Relaxed surfaces of Zr2Te (P-62m)

Miller indices refer to the conventional cell with roughly a = 7.9 Å, c = 3.9 Å. A slab's termination, or an adsorbate's site, needn't be the most stable one. Unless it was free, the lattice is the bulk crystal's, which may come from another functional.

A (10-10) slab (6 Te and 12 Zr atoms), relaxed in r2SCAN:
18
Lattice="3.7941 0 0 0 7.8685 0 0 0 27.3485" pbc="T T F"
Zr 1.897 1.662 7.912
Te 0 4.016 8.083
Zr 0 6.968 8.179
Te 1.897 7.682 10.166
Zr 0 1.976 10.316
Zr 1.897 4.676 10.459
Zr 0 6.81 12.036
Te 0 3.927 12.584
Zr 1.897 1.621 12.956
Zr 1.897 5.555 14.392
Te 0 7.861 14.764
Zr 0 2.876 15.313
Zr 1.897 0.742 16.889
Zr 0 5.91 17.033
Te 1.897 3.748 17.182
Zr 0 3.034 19.169
Te 0 0.082 19.266
Zr 1.897 5.596 19.437

A (11-21) slab (12 Te and 24 Zr atoms, net moment 5.4 μB), relaxed in r2SCAN with the first 18 atoms held:
36
Lattice="8.7355 0 0 -1.8958 8.5273 0 0 0 24.5586" pbc="T T F"
Te 6.84 4.897 10.231
Te 3.296 7.739 10.231
Zr 5.35 2.248 10.488
Zr 1.033 5.71 10.488
Zr 2.585 0.343 10.953
Zr -0.226 2.598 10.953
Zr 6.225 7.76 11.084
Zr 4.233 5.277 11.518
Te 2.472 3.082 11.597
Te 6.84 1.267 12.962
Te -0.248 6.951 12.962
Zr 6.998 4.302 13.219
Zr 2.681 7.765 13.219
Zr 4.233 2.398 13.684
Zr 1.422 4.652 13.684
Zr 1.033 1.288 13.815
Zr 5.881 7.332 14.249
Te 4.12 5.136 14.328
Te 0.962 1.2 6.818
Te 5.145 2.709 7.479
Te 1.527 5.61 7.479
Zr 3.656 0.087 8.022
Zr -0.709 3.587 8.022
Zr 7.224 0.611 8.437
Zr -0.971 7.184 8.437
Zr 4.52 5.636 8.542
Zr 2.353 2.933 8.768
Zr 6.37 1.278 15.716
Zr -0.135 6.496 15.716
Te 3.405 0.497 15.917
Te -0.254 3.432 15.917
Zr 2.723 3.395 16.214
Zr 5.751 4.312 16.396
Zr 2.961 6.55 16.396
Zr 0.607 0.757 16.708
Te 5.71 7.119 17.339

A (10-11) slab (12 Te and 24 Zr atoms, net moment 2.3 μB), relaxed in r2SCAN with the first 14 atoms held:
36
Lattice="7.8685 0 0 3.9342 7.7994 0 0 0 27.9483" pbc="T T F"
Zr 1.04 0.272 11.691
Te 7.868 7.661 11.92
Zr 3.195 2.769 12.472
Te 7.868 2.769 12.472
Te 3.934 5.676 13.025
Zr 8.908 5.265 13.254
Zr 6.271 0.351 13.818
Zr 5.788 3.691 14.13
Zr 6.271 7.032 14.441
Zr 8.908 2.118 15.006
Te 3.934 1.707 15.235
Zr 3.195 4.614 15.787
Te 7.868 4.614 15.787
Te 3.934 7.522 16.34
Te 1.365 1.577 7.208
Zr 6.399 3.387 8.249
Te 8.112 5.862 8.466
Zr 7.017 0.524 8.726
Zr 5.036 6.446 8.709
Zr 3.278 0.8 9.366
Te 3.871 3.85 9.596
Zr 8.819 3.138 9.814
Zr 10.158 6.202 10.64
Zr 5.802 1.875 10.868
Zr 6.45 5.224 11.059
Zr 8.816 7.126 16.943
Zr 6.211 2.24 17.093
Zr 2.328 1.162 17.644
Zr 5.899 5.57 17.576
Zr 8.905 3.86 18.244
Te 3.843 3.605 18.784
Zr 11.056 6.544 18.868
Zr 4.986 0.991 19.552
Te 7.981 1.42 19.812
Te 8.164 6.082 19.925
Zr 6.388 3.818 19.984

A (20-21) slab (30 Te and 60 Zr atoms, net moment 5 μB), relaxed in r2SCAN with the first 28 atoms held:
90
Lattice="10.9314 0 0 5.2676 14.6824 0 0 0 27.6751" pbc="T T F"
Te 10.733 4.14 11.725
Te 7.901 11.482 11.725
Zr 7.734 4.696 11.779
Zr 4.902 12.037 11.779
Zr 4.519 3.973 12.57
Zr 12.618 11.314 12.57
Zr 1.651 2.349 13.361
Te 7.901 7.265 13.415
Zr 9.75 9.69 13.361
Te 16.001 14.606 13.415
Te 6.584 2.54 13.838
Zr 9.399 2.511 13.765
Zr 4.902 6.9 13.838
Te 3.753 9.881 13.838
Zr 6.567 9.852 13.765
Zr 13.002 14.241 13.838
Zr 4.519 0.628 13.91
Zr 12.618 7.97 13.91
Te 2.436 5.156 14.26
Zr 10.368 5.712 14.314
Te 10.535 12.498 14.26
Zr 7.536 13.053 14.314
Zr 7.153 4.989 15.105
Zr 15.252 12.33 15.105
Zr 4.285 3.365 15.896
Zr 12.384 10.706 15.896
Te 2.436 0.94 15.95
Te 10.535 8.281 15.95
Te 1.56 0.256 7.114
Zr 9.992 1.729 7.697
Te 9.793 7.557 7.905
Te 2.484 5.022 8.385
Te 10.589 12.476 8.356
Zr 7.176 0.293 8.595
Zr 4.558 7.589 8.644
Zr 3.952 0.43 8.785
Zr 12.491 7.812 8.795
Te 7.768 3.261 8.979
Zr 10.365 4.686 8.956
Zr 7.504 6.279 9.038
Te 5.026 10.668 9.002
Zr 7.575 12.302 9.023
Zr 15.792 13.848 9.063
Zr 1.462 2.272 9.471
Zr 4.863 3.637 9.485
Zr 12.962 11.005 9.518
Zr 9.776 9.985 9.796
Zr 9.685 1.543 10.791
Zr 6.86 8.779 10.85
Te 13.387 13.592 10.916
Te 5.276 6.199 10.965
Zr 9.784 6.996 11.046
Zr 6.596 1.489 11.22
Zr 3.82 8.849 11.185
Te 3.721 1.637 11.31
Zr 2.263 5.905 11.3
Te 11.917 8.879 11.33
Zr 10.313 13.214 11.348
Zr 7.055 14.301 11.295
Te 9.309 3.641 16.338
Zr 7.578 7.954 16.324
Zr 10.358 0.586 16.385
Zr 9.274 10.933 16.401
Te 6.483 11.146 16.371
Zr 7.237 1.706 16.483
Zr 4.444 9.122 16.463
Zr 12.149 3.688 16.612
Te 5.103 6.177 16.717
Zr 13.145 7.003 16.814
Te 13.148 13.458 16.761
Zr 10.193 14.372 16.9
Zr 10.165 5.915 17.84
Zr 7.105 4.54 18.141
Zr 4.296 11.822 18.204
Zr 7.705 13.102 18.265
Zr 3.381 4.734 18.614
Zr 11.212 12.033 18.649
Zr 2.307 1.6 18.713
Te 5.172 2.274 18.687
Zr 10.244 9.095 18.653
Te 13.248 9.587 18.664
Zr 9.617 2.469 18.874
Zr 7.095 10.075 18.895
Zr 4.889 7.831 18.998
Zr 7.479 0.297 19.127
Te 7.891 7.213 19.301
Te 16.049 14.461 19.304
Te 11.772 4.114 19.748
Zr 9.814 14.316 19.998
Te 9.009 11.514 20.583

A (11-20) slab (9 Te and 18 Zr atoms, net moment 1.1 μB), relaxed in r2SCAN with the first 9 atoms held:
27
Lattice="3.7941 0 0 0 13.6286 0 0 0 25.9885" pbc="T T F"
Zr 0 6.814 11.434
Zr 1.897 4.047 11.917
Zr 1.897 9.581 11.917
Zr 1.897 0 12.775
Te 0 2.271 13.514
Te 1.897 6.814 13.514
Te 0 11.357 13.514
Zr 0 5.013 14.554
Zr 0 8.616 14.554
Zr 0 0 7.476
Zr 1.897 2.528 8.287
Zr 1.897 11.101 8.287
Zr 1.897 6.814 9.187
Te 0 4.542 9.43
Te 0 9.086 9.43
Te 1.897 0 9.618
Zr 0 1.797 10.619
Zr 0 11.832 10.619
Zr 0 0 15.6
Zr 1.897 2.743 15.753
Zr 1.897 10.885 15.753
Zr 1.897 6.814 16.478
Te 0 4.538 17.457
Te 0 9.09 17.457
Zr 0 1.608 18.138
Zr 0 12.021 18.138
Te 1.897 0 19.726

A (30-32) slab (21 Te and 42 Zr atoms, net moment 6.3 μB), relaxed in r2SCAN with the first 27 atoms held:
63
Lattice="7.8685 0 0 0 17.7566 0 0 0 24.3717" pbc="T T F"
Zr 6.271 3.34 10.412
Zr 4.974 6.28 10.428
Zr 5.788 0 10.73
Te 0 5.919 10.73
Te 3.934 8.878 10.73
Zr 7.129 8.878 10.73
Te 0 11.838 10.73
Zr 4.974 11.477 11.031
Zr 6.271 14.417 11.048
Zr 2.337 13.434 11.868
Zr 1.04 16.374 11.885
Te 0 1.216 12.186
Zr 3.195 1.216 12.186
Te 3.934 4.175 12.186
Zr 1.854 10.094 12.186
Te 3.934 16.013 12.186
Zr 1.04 3.815 12.487
Zr 2.337 6.755 12.504
Zr 6.271 5.772 13.324
Zr 4.974 8.712 13.341
Zr 5.788 2.432 13.642
Te 0 8.351 13.642
Te 3.934 11.31 13.642
Zr 7.129 11.31 13.642
Te 0 14.27 13.642
Zr 4.974 13.909 13.943
Zr 6.271 16.849 13.96
Te 4.372 6.957 6.303
Te 0.94 16.73 7.36
Te 7.665 3.425 7.738
Te 0.18 9.237 7.831
Zr 6.297 0.772 7.86
Zr 4.639 4.637 7.941
Zr 7.021 6.331 8.048
Zr 5.041 9.016 8.181
Zr 6.382 11.906 8.387
Zr 6.251 15.625 8.416
Zr 2.394 7.285 8.804
Te 3.914 13.532 8.958
Te 3.826 1.786 9.072
Zr 0.939 14.223 9.099
Zr 2.38 10.844 9.163
Zr 3.266 16.447 9.424
Zr 0.883 1.017 9.512
Zr 2.191 4.233 9.734
Zr 2.191 15.955 14.638
Zr 0.883 1.415 14.86
Zr 3.266 3.742 14.948
Zr 2.38 9.345 15.209
Te 3.826 0.646 15.3
Zr 0.939 5.966 15.272
Te 3.914 6.657 15.414
Zr 2.394 12.904 15.567
Zr 6.251 4.563 15.956
Zr 6.382 8.283 15.984
Zr 5.041 11.173 16.191
Zr 7.021 13.858 16.324
Zr 4.639 15.552 16.43
Zr 6.297 1.66 16.511
Te 0.18 10.952 16.541
Te 7.665 16.763 16.634
Te 0.94 3.459 17.012
Te 4.372 13.232 18.069

A (21-31) slab (15 Te and 30 Zr atoms, net moment 1.6 μB), relaxed in r2SCAN with the first 18 atoms held:
45
Lattice="8.7355 0 0 -0.2479 10.9285 0 0 0 25.5078" pbc="T T F"
Zr 3.702 0.251 11.252
Zr 2.585 3.442 11.493
Zr 6.862 0.706 11.615
Te 3.296 8.176 11.762
Te 0.824 1.336 12.117
Zr 0.689 9.452 12.178
Te 6.84 5.424 12.472
Zr 1.033 6.276 12.517
Zr 6.225 8.41 12.582
Zr 5.35 2.923 13.383
Zr 4.233 6.114 13.624
Zr 8.51 3.378 13.746
Te 4.944 10.848 13.893
Te 2.472 4.008 14.248
Zr 2.585 1.195 14.309
Te 8.488 8.096 14.603
Zr 2.681 8.947 14.648
Zr 8.12 0.153 14.713
Te 8.526 2.734 7.474
Te 5.39 6.901 7.825
Zr 6.095 4.201 8.109
Te 3.311 10.884 8.152
Zr 3.133 2.954 8.549
Zr 6.29 1.041 8.583
Zr 1.086 0.971 9.342
Zr 1.795 8.51 9.434
Te 7.876 9.704 9.353
Te 1.527 5.546 9.555
Zr 5.137 9.09 9.682
Zr 7.551 6.893 9.948
Te 5.195 2.781 10.489
Zr 8.022 3.595 10.462
Zr 4.621 5.647 10.545
Zr 7.029 5.662 15.356
Zr 5.72 8.674 15.947
Zr 2.131 6.28 16.067
Te 6.978 2.639 16.281
Zr 4.259 3.882 16.375
Zr 4.664 0.695 16.524
Zr 1.181 2.898 16.504
Te 1.762 0.075 17.03
Zr 0.217 8.432 17.356
Zr 7.275 10.843 17.64
Te 4.889 6.346 17.676
Zr 3.29 8.772 17.718

A (21-30) slab (12 Te and 24 Zr atoms, net moment 3.4 μB), relaxed in r2SCAN with the first 12 atoms held:
36
Lattice="3.7941 0 0 0 20.818 0 0 0 26.1801" pbc="T T F"
Zr 1.897 4.416 11.121
Te 0 11.896 11.309
Te 1.897 7.435 12.167
Zr 1.897 0.604 12.729
Zr 0 14.477 12.7
Zr 1.897 17.285 12.651
Zr 0 9.4 12.848
Te 0 2.974 13.026
Zr 0 5.863 13.529
Zr 1.897 11.851 13.697
Te 0 19.331 13.884
Te 1.897 14.87 14.743
Zr 0 20.478 7.535
Zr 1.897 2.319 7.893
Te 0 4.532 8.673
Zr 1.897 18.124 8.795
Te 1.897 0.037 9.642
Zr 0 7.154 10.069
Zr 0 1.984 10.288
Te 0 16.328 10.288
Zr 1.897 9.736 10.426
Zr 1.897 14.03 10.502
Zr 0 19.259 10.948
Zr 1.897 3.86 15.129
Zr 1.897 7.99 15.096
Zr 0 16.832 15.382
Zr 0 1.166 15.509
Te 0 10.39 15.66
Zr 0 13.342 16.221
Zr 1.897 19.363 16.156
Te 0 5.975 16.47
Zr 1.897 15.663 17.512
Zr 0 3.253 17.687
Te 0 17.949 18.144
Zr 0 0.113 18.298
Te 1.897 1.986 19.565

A (30-31) slab (18 Te and 36 Zr atoms, net moment 1.3 μB), relaxed in r2SCAN with the first 21 atoms held:
54
Lattice="7.8685 0 0 3.9342 13.2662 0 0 0 26.6933" pbc="T T F"
Zr 5.788 3.255 11.398
Te 3.934 7.677 11.398
Te 7.868 12.099 11.398
Zr 8.908 7.436 11.801
Zr 6.271 9.56 11.947
Zr 3.195 4.883 12.372
Te 7.868 4.883 12.372
Zr 6.271 0.206 12.797
Zr 1.04 2.33 12.943
Te 3.934 2.089 13.347
Zr 5.788 6.511 13.347
Te 3.934 10.933 13.347
Zr 8.908 10.691 13.75
Zr 6.271 12.815 13.896
Zr 3.195 8.138 14.321
Te 7.868 8.138 14.321
Zr 6.271 3.462 14.746
Zr 8.908 5.585 14.892
Te 7.868 0.922 15.296
Te 3.934 5.344 15.296
Zr 5.788 9.766 15.296
Te 4.44 11.774 7.543
Te 4.034 0.904 7.614
Zr 1.146 1.305 8.018
Zr 10.007 10.023 7.961
Zr 6.297 2.814 8.448
Zr 7.295 11.417 8.713
Zr 2.406 7.01 9.116
Zr 4.805 9.249 9.091
Te 3.918 4.417 9.307
Te 7.725 8.571 9.252
Zr 10.015 12.928 9.323
Zr 8.838 4.103 9.764
Zr 6.219 6.138 10.154
Te 7.85 1.516 10.535
Zr 3.094 1.604 10.476
Zr 4.872 12.089 10.649
Zr 10.027 10.112 10.954
Zr 2.174 2.933 15.766
Zr 4.92 0.868 15.949
Zr 10.993 11.419 16.23
Te 7.879 11.468 16.188
Zr 6.223 6.867 16.513
Zr 8.839 8.846 16.926
Zr 2.106 0.048 17.302
Te 7.641 4.354 17.412
Te 3.919 8.57 17.388
Zr 4.659 3.556 17.537
Zr 2.317 5.995 17.504
Zr 7.139 1.496 17.935
Zr 6.292 10.199 18.24
Zr 9.057 11.65 18.714
Te 4.311 1.119 19.046
Te 4.052 12.112 19.111
